Relaxed structures: Fm-3m NaCl(100) on P-3m1 Sm2O2Se(01-11)

8 cells of NaCl(100) on 4 of Sm2O2Se(01-11), with [01-1] along [1-213]; the film is strained by +1.5% and −3.1% in the plane and +0.5% along its normal. The learned potential PET-MAD placed the film on the substrate, for up to three pairs of terminations. DFT then relaxed up to 6 Å on each side of the interface, with the rest of the substrate held and the rest of the film rigid, and the same atoms of each slab alone.

The interface (56 Cl, 56 Na, 48 O, 24 Se and 48 Sm atoms), relaxed in r2SCAN+rVV10:
232
Lattice="-1.9634 7.7195 0 -15.7072 0 0 0 0 50.4" pbc="T T F"
O -15.708 3.087 7.586
O -11.781 3.087 7.586
O -7.855 3.087 7.586
O -3.928 3.087 7.586
Se -13.744 7.395 8.005
Se -9.817 7.395 8.005
Se -5.89 7.395 8.005
Se -1.963 7.395 8.005
Sm -13.745 2.127 8.108
Sm -9.819 2.127 8.108
Sm -5.892 2.127 8.108
Sm -1.965 2.127 8.108
Sm -15.708 5.106 8.464
Sm -11.782 5.106 8.464
Sm -7.855 5.106 8.464
Sm -3.928 5.106 8.464
O -13.744 4.166 9.16
O -9.818 4.166 9.16
O -5.891 4.166 9.16
O -1.964 4.166 9.16
O -13.742 1.567 10.277
O -9.816 1.567 10.277
O -5.889 1.567 10.277
O -1.962 1.567 10.277
Sm -15.708 0.562 10.948
Sm -11.781 0.562 10.948
Sm -7.854 0.562 10.948
Sm -3.927 0.562 10.948
Se -15.708 5.965 11.163
Se -11.782 5.965 11.163
Se -7.855 5.965 11.163
Se -3.928 5.965 11.163
Sm -13.742 3.622 11.305
Sm -9.816 3.622 11.305
Sm -5.889 3.622 11.305
Sm -1.962 3.622 11.305
O -15.705 2.641 11.98
O -11.779 2.641 11.98
O -7.852 2.641 11.98
O -3.925 2.641 11.98
O -15.707 0.104 13.172
O -11.78 0.104 13.172
O -7.854 0.104 13.172
O -3.927 0.104 13.172
Sm -15.707 6.793 13.929
Sm -11.78 6.793 13.929
Sm -7.854 6.793 13.929
Sm -3.927 6.793 13.929
Se -13.744 4.494 14.064
Se -9.817 4.494 14.064
Se -5.89 4.494 14.064
Se -1.963 4.494 14.064
Sm -15.707 2.196 14.199
Sm -11.78 2.196 14.199
Sm -7.854 2.196 14.199
Sm -3.927 2.196 14.199
O -13.744 1.165 14.956
O -9.817 1.165 14.956
O -5.89 1.165 14.956
O -1.963 1.165 14.956
O -15.707 6.325 16.225
O -11.78 6.325 16.225
O -7.854 6.325 16.225
O -3.927 6.325 16.225
Sm -13.744 5.295 16.982
Sm -9.817 5.295 16.982
Sm -5.89 5.295 16.982
Sm -1.963 5.295 16.982
Se -15.707 2.996 17.117
Se -11.78 2.996 17.117
Se -7.854 2.996 17.117
Se -3.927 2.996 17.117
Sm -13.744 0.698 17.252
Sm -9.817 0.698 17.252
Sm -5.89 0.698 17.252
Sm -1.963 0.698 17.252
O -13.744 7.387 18.009
O -9.817 7.387 18.009
O -5.89 7.387 18.009
O -1.963 7.387 18.009
O -13.72 4.826 19.262
O -9.814 4.843 19.27
O -1.956 4.834 19.268
O -5.909 4.856 19.269
Sm -15.679 3.796 19.982
Sm -11.757 3.792 20.011
Sm -7.862 3.821 20.015
Sm -3.95 3.825 19.975
Se -13.721 1.473 20.143
Se -1.959 1.511 20.113
Se -9.811 1.494 20.177
Se -5.907 1.522 20.168
Sm -13.724 6.9 20.329
Sm -9.829 6.936 20.328
Sm -1.937 6.904 20.328
Sm -5.908 6.952 20.323
O -15.684 5.857 21.047
O -3.936 5.921 21.023
O -11.769 5.865 21.069
O -7.859 5.927 21.055
O -15.617 3.222 22.2
O -11.728 3.251 22.248
O -3.966 3.324 22.199
O -7.868 3.35 22.263
Sm -1.982 2.3 22.859
Sm -13.704 2.2 22.981
Sm -5.932 2.426 23.041
Sm -9.804 2.329 23.074
Se -7.883 0.058 23.307
Se -3.964 0.148 23.337
Sm -15.617 5.254 23.317
Sm -3.871 5.39 23.259
Sm -7.856 5.473 23.328
Se -13.739 7.64 23.323
Se -1.973 7.702 23.335
Sm -11.755 5.326 23.351
O -1.901 4.347 23.729
O -5.861 4.546 23.889
O -13.649 4.192 23.983
O -9.77 4.399 23.98
Cl -6.972 2.618 26.047
Cl -10.652 1.986 26.074
Na -8.301 0.336 26.195
Na -14.027 7.404 26.237
Na -4.607 1.154 26.3
Cl -14.316 1.279 26.294
Na -13.183 3.653 26.253
Cl -3.43 3.693 26.299
Na -9.449 4.298 26.275
Na -5.689 5.085 26.251
Cl -11.742 5.854 26.317
Cl -7.955 6.488 26.279
Na -1.949 6.529 26.264
Cl -15.521 5.047 26.35
Na -1.043 2.476 26.488
Cl -4.259 7.624 26.488
Cl -8.36 0.47 29.024
Na -10.698 1.946 29.018
Na -7.006 2.848 29.021
Na -14.367 1.018 29.088
Cl -4.698 1.4 29.083
Cl -13.023 3.438 29.064
Na -3.348 3.863 29.064
Cl -9.347 4.309 29.054
Na -15.366 4.885 29.124
Cl -5.686 5.245 29.083
Na -11.676 5.813 29.105
Cl -1.97 6.305 29.102
Na -7.99 6.708 29.083
Cl -14.003 7.293 29.054
Cl -0.999 2.448 29.15
Na -4.321 7.687 29.152
Cl -2.352 0.005 31.876
Na -8.364 0.488 31.876
Cl -14.377 0.97 31.876
Na -4.683 1.452 31.876
Cl -10.696 1.935 31.876
Na -1.002 2.417 31.876
Cl -7.015 2.9 31.876
Na -13.028 3.382 31.876
Cl -3.333 3.865 31.876
Na -9.346 4.347 31.876
Cl -15.359 4.83 31.876
Na -5.665 5.312 31.876
Cl -11.678 5.795 31.876
Na -1.984 6.277 31.876
Cl -7.996 6.76 31.876
Na -14.009 7.242 31.876
Na -2.352 0.005 34.666
Cl -8.364 0.488 34.666
Na -14.377 0.97 34.666
Cl -4.683 1.452 34.666
Na -10.696 1.935 34.666
Cl -1.002 2.417 34.666
Na -7.015 2.9 34.666
Cl -13.028 3.382 34.666
Na -3.333 3.865 34.666
Cl -9.346 4.347 34.666
Na -15.359 4.83 34.666
Cl -5.665 5.312 34.666
Na -11.678 5.795 34.666
Cl -1.984 6.277 34.666
Na -7.996 6.76 34.666
Cl -14.009 7.242 34.666
Cl -2.352 0.005 37.457
Na -8.364 0.488 37.457
Cl -14.377 0.97 37.457
Na -4.683 1.452 37.457
Cl -10.696 1.935 37.457
Na -1.002 2.417 37.457
Cl -7.015 2.9 37.457
Na -13.028 3.382 37.457
Cl -3.333 3.865 37.457
Na -9.346 4.347 37.457
Cl -15.359 4.83 37.457
Na -5.665 5.312 37.457
Cl -11.678 5.795 37.457
Na -1.984 6.277 37.457
Cl -7.996 6.76 37.457
Na -14.009 7.242 37.457
Cl -8.36 0.486 40.234
Cl -4.679 1.451 40.234
Cl -0.998 2.416 40.234
Cl -13.023 3.381 40.234
Cl -9.342 4.346 40.234
Cl -5.661 5.311 40.234
Cl -1.979 6.276 40.234
Cl -14.005 7.241 40.234
Na -2.339 0.009 40.263
Na -14.365 0.974 40.263
Na -10.684 1.939 40.263
Na -7.002 2.904 40.263
Na -3.321 3.869 40.263
Na -15.347 4.834 40.263
Na -11.665 5.799 40.263
Na -7.984 6.763 40.263
Na -8.359 0.485 42.98
Na -4.678 1.45 42.98
Na -0.996 2.415 42.98
Na -13.022 3.38 42.98
Na -9.341 4.345 42.98
Na -5.66 5.31 42.98
Na -1.978 6.275 42.98
Na -14.004 7.24 42.98
Cl -2.347 0.002 43.09
Cl -14.373 0.967 43.09
Cl -10.692 1.931 43.09
Cl -7.01 2.896 43.09
Cl -3.329 3.861 43.09
Cl -15.355 4.826 43.09
Cl -11.673 5.791 43.09
Cl -7.992 6.756 43.09

The strained slab of Fm-3m NaCl(100) alone (56 Cl and 56 Na atoms), relaxed in r2SCAN+rVV10:
112
Lattice="-1.9634 7.7195 0 -15.7072 0 0 0 0 30.24" pbc="T T F"
Cl -2.33 0.031 6.699
Cl -14.353 0.993 6.704
Cl -10.674 1.961 6.701
Cl -6.991 2.927 6.702
Cl -3.31 3.891 6.701
Cl -15.335 4.852 6.704
Cl -11.653 5.822 6.702
Cl -7.973 6.788 6.704
Na -8.339 0.517 6.814
Na -4.659 1.478 6.812
Na -0.98 2.442 6.813
Na -13.003 3.41 6.812
Na -9.324 4.37 6.812
Na -5.639 5.338 6.812
Na -1.957 6.303 6.811
Na -13.984 7.268 6.813
Na -2.33 0.03 9.515
Na -14.354 0.996 9.516
Cl -4.662 1.481 9.549
Na -10.674 1.961 9.515
Cl -0.981 2.443 9.55
Na -6.992 2.927 9.518
Na -3.31 3.892 9.511
Na -15.336 4.855 9.518
Cl -5.643 5.34 9.55
Na -11.654 5.821 9.516
Cl -1.962 6.304 9.55
Na -7.974 6.788 9.515
Cl -8.344 0.516 9.55
Cl -13.005 3.409 9.55
Cl -9.325 4.374 9.55
Cl -13.987 7.268 9.55
Cl -2.331 0.035 12.327
Na -8.344 0.518 12.327
Cl -14.357 1 12.327
Na -4.663 1.483 12.327
Cl -10.676 1.965 12.327
Na -0.982 2.448 12.327
Cl -6.994 2.93 12.327
Na -13.007 3.413 12.327
Cl -3.313 3.895 12.327
Na -9.326 4.378 12.327
Cl -15.339 4.86 12.327
Na -5.644 5.343 12.327
Cl -11.657 5.825 12.327
Na -1.963 6.308 12.327
Cl -7.976 6.79 12.327
Na -13.989 7.272 12.327
Na -2.331 0.035 15.117
Cl -8.344 0.518 15.117
Na -14.357 1 15.117
Cl -4.663 1.483 15.117
Na -10.676 1.965 15.117
Cl -0.982 2.448 15.117
Na -6.994 2.93 15.117
Cl -13.007 3.413 15.117
Na -3.313 3.895 15.117
Cl -9.326 4.378 15.117
Na -15.339 4.86 15.117
Cl -5.644 5.343 15.117
Na -11.657 5.825 15.117
Cl -1.963 6.308 15.117
Na -7.976 6.79 15.117
Cl -13.989 7.272 15.117
Cl -2.331 0.035 17.908
Na -8.344 0.518 17.908
Cl -14.357 1 17.908
Na -4.663 1.483 17.908
Cl -10.676 1.965 17.908
Na -0.982 2.448 17.908
Cl -6.994 2.93 17.908
Na -13.007 3.413 17.908
Cl -3.313 3.895 17.908
Na -9.326 4.378 17.908
Cl -15.339 4.86 17.908
Na -5.644 5.343 17.908
Cl -11.657 5.825 17.908
Na -1.963 6.308 17.908
Cl -7.976 6.79 17.908
Na -13.989 7.272 17.908
Na -2.319 0.039 20.714
Cl -8.34 0.517 20.685
Na -14.345 1.004 20.714
Cl -4.659 1.482 20.685
Na -10.663 1.969 20.714
Cl -0.977 2.447 20.685
Na -6.982 2.934 20.714
Cl -13.003 3.412 20.685
Na -3.301 3.899 20.714
Cl -9.322 4.377 20.685
Na -15.326 4.864 20.714
Cl -5.64 5.342 20.685
Na -11.645 5.829 20.714
Cl -1.959 6.306 20.685
Na -7.964 6.794 20.714
Cl -13.985 7.271 20.685
Na -8.339 0.516 23.431
Na -4.657 1.481 23.431
Na -0.976 2.446 23.431
Na -13.002 3.411 23.431
Na -9.321 4.375 23.431
Na -5.639 5.34 23.431
Na -1.958 6.305 23.431
Na -13.984 7.27 23.431
Cl -2.327 0.032 23.541
Cl -14.353 0.997 23.541
Cl -10.671 1.962 23.541
Cl -6.99 2.927 23.541
Cl -3.309 3.892 23.541
Cl -15.335 4.857 23.541
Cl -11.653 5.822 23.541
Cl -7.972 6.787 23.541
